Relaxed structures: Fm-3m Pt(111) on I41md TaAs(001)

9 cells of Pt(111) on 5 of TaAs(001), with [1-21] along [1-10]; the film is strained by +0.9% and −2.9% in the plane and +1.6% along its normal. The learned potential PET-MAD placed the film on the substrate, for up to three pairs of terminations. DFT then relaxed up to 6 Å on each side of the interface, with the rest of the substrate held and the rest of the film rigid, and the same atoms of each slab alone.

The interface (As20Pt54Ta20), relaxed in r2SCAN+rVV10:
94
Lattice="3.4374 3.4374 0 -10.3123 6.8749 0 0 0 38.4" pbc="T T F"
As 0.003 1.709 7.448
As -6.871 5.146 7.448
As -3.434 5.146 7.448
As 0.003 5.146 7.448
As -6.871 8.584 7.448
Ta -1.712 3.426 8.406
Ta 1.725 3.426 8.406
Ta -8.587 6.864 8.406
Ta -5.15 6.864 8.406
Ta -1.712 6.864 8.406
As -3.433 3.435 10.411
As 0.004 3.435 10.411
As -10.308 6.873 10.411
As -6.87 6.873 10.411
As -3.433 6.873 10.411
Ta -1.715 1.717 11.393
Ta -5.152 5.155 11.393
Ta -1.715 5.155 11.393
Ta -8.59 8.592 11.393
Ta -5.152 8.592 11.393
As -5.147 3.438 13.345
As -1.714 3.436 13.338
As 1.725 3.439 13.339
As -8.59 6.872 13.342
As -5.15 6.875 13.337
Ta 0.005 1.724 14.298
Ta -6.869 5.157 14.306
Ta -3.429 5.159 14.295
Ta 0.007 5.15 14.305
Ta -6.871 8.589 14.294
As -1.7 1.735 16.268
As 1.734 1.736 16.26
As -1.734 5.123 16.265
As -5.115 5.206 16.265
As -5.181 8.555 16.264
Ta -3.47 3.413 17.283
Ta 0.029 3.45 17.284
Ta -6.926 6.848 17.275
Ta -10.289 6.887 17.285
Ta -3.37 6.917 17.274
Pt -0.455 2.103 19.431
Pt 0.306 4.936 19.418
Pt -6.942 5.228 19.408
Pt -1.621 6.78 19.44
Pt -8.792 7.154 19.442
Pt 2.138 2.953 19.457
Pt -2.295 4.109 19.472
Pt -4.293 5.981 19.478
Pt -6.177 7.988 19.451
Pt -0.056 0.657 21.817
Pt -1.957 2.576 21.803
Pt 0.683 3.347 21.805
Pt -3.867 4.492 21.82
Pt -1.198 5.272 21.825
Pt -8.45 5.641 21.819
Pt -5.792 6.408 21.799
Pt -3.121 7.163 21.815
Pt -7.699 8.325 21.815
Pt 1.087 1.815 24.109
Pt -3.484 2.97 24.124
Pt -0.819 3.728 24.121
Pt 1.847 4.486 24.106
Pt -5.406 4.871 24.098
Pt -2.726 5.639 24.123
Pt -7.308 6.788 24.119
Pt -4.644 7.545 24.119
Pt -6.545 9.46 24.125
Pt -0.421 2.221 26.393
Pt 2.253 2.985 26.393
Pt -5.004 3.367 26.393
Pt -2.33 4.131 26.393
Pt 0.343 4.895 26.393
Pt -6.914 5.276 26.393
Pt -4.24 6.04 26.393
Pt -8.823 7.186 26.393
Pt -6.15 7.95 26.393
Pt -0.038 0.69 28.678
Pt -1.948 2.6 28.678
Pt 0.726 3.364 28.678
Pt -3.858 4.51 28.678
Pt -1.184 5.274 28.678
Pt -8.441 5.656 28.678
Pt -5.767 6.419 28.678
Pt -3.094 7.183 28.678
Pt -7.677 8.329 28.678
Pt -1.562 1.076 31.003
Pt 1.111 1.84 31.003
Pt -3.472 2.986 31.003
Pt -0.799 3.75 31.003
Pt -5.382 4.896 31.003
Pt -2.708 5.659 31.003
Pt -7.292 6.805 31.003
Pt -4.618 7.569 31.003
Pt -6.528 9.479 31.003

The strained slab of Fm-3m Pt(111) alone (Pt54), relaxed in r2SCAN+rVV10:
54
Lattice="3.4374 3.4374 0 -10.3123 6.8749 0 0 0 25.6" pbc="T T F"
Pt -0.39 2.252 7.091
Pt 2.284 3.016 7.093
Pt -4.973 3.398 7.092
Pt -2.299 4.162 7.092
Pt 0.374 4.925 7.091
Pt -6.883 5.307 7.09
Pt -4.209 6.071 7.091
Pt -8.792 7.217 7.093
Pt -6.119 7.981 7.092
Pt -0.015 0.71 9.396
Pt -1.927 2.618 9.395
Pt 0.747 3.382 9.396
Pt -3.836 4.528 9.396
Pt -1.162 5.292 9.395
Pt -8.418 5.673 9.396
Pt -5.746 6.436 9.395
Pt -3.073 7.2 9.395
Pt -7.653 8.349 9.397
Pt -1.548 1.084 11.67
Pt 1.126 1.849 11.671
Pt -3.458 2.993 11.67
Pt -0.785 3.757 11.67
Pt -5.369 4.902 11.67
Pt -2.695 5.666 11.67
Pt -7.277 6.813 11.67
Pt -4.605 7.576 11.669
Pt -6.512 9.487 11.671
Pt -0.414 2.229 13.94
Pt 2.26 2.993 13.94
Pt -4.997 3.374 13.94
Pt -2.323 4.138 13.94
Pt 0.35 4.902 13.94
Pt -6.907 5.284 13.94
Pt -4.233 6.048 13.94
Pt -8.816 7.194 13.94
Pt -6.143 7.958 13.94
Pt -0.031 0.698 16.225
Pt -1.941 2.608 16.225
Pt 0.732 3.372 16.225
Pt -3.851 4.518 16.225
Pt -1.177 5.281 16.225
Pt -8.434 5.663 16.225
Pt -5.76 6.427 16.225
Pt -3.087 7.191 16.225
Pt -7.67 8.337 16.225
Pt -1.556 1.084 18.55
Pt 1.118 1.848 18.55
Pt -3.465 2.994 18.55
Pt -0.792 3.757 18.55
Pt -5.375 4.903 18.55
Pt -2.701 5.667 18.55
Pt -7.285 6.813 18.55
Pt -4.611 7.577 18.55
Pt -6.521 9.486 18.55
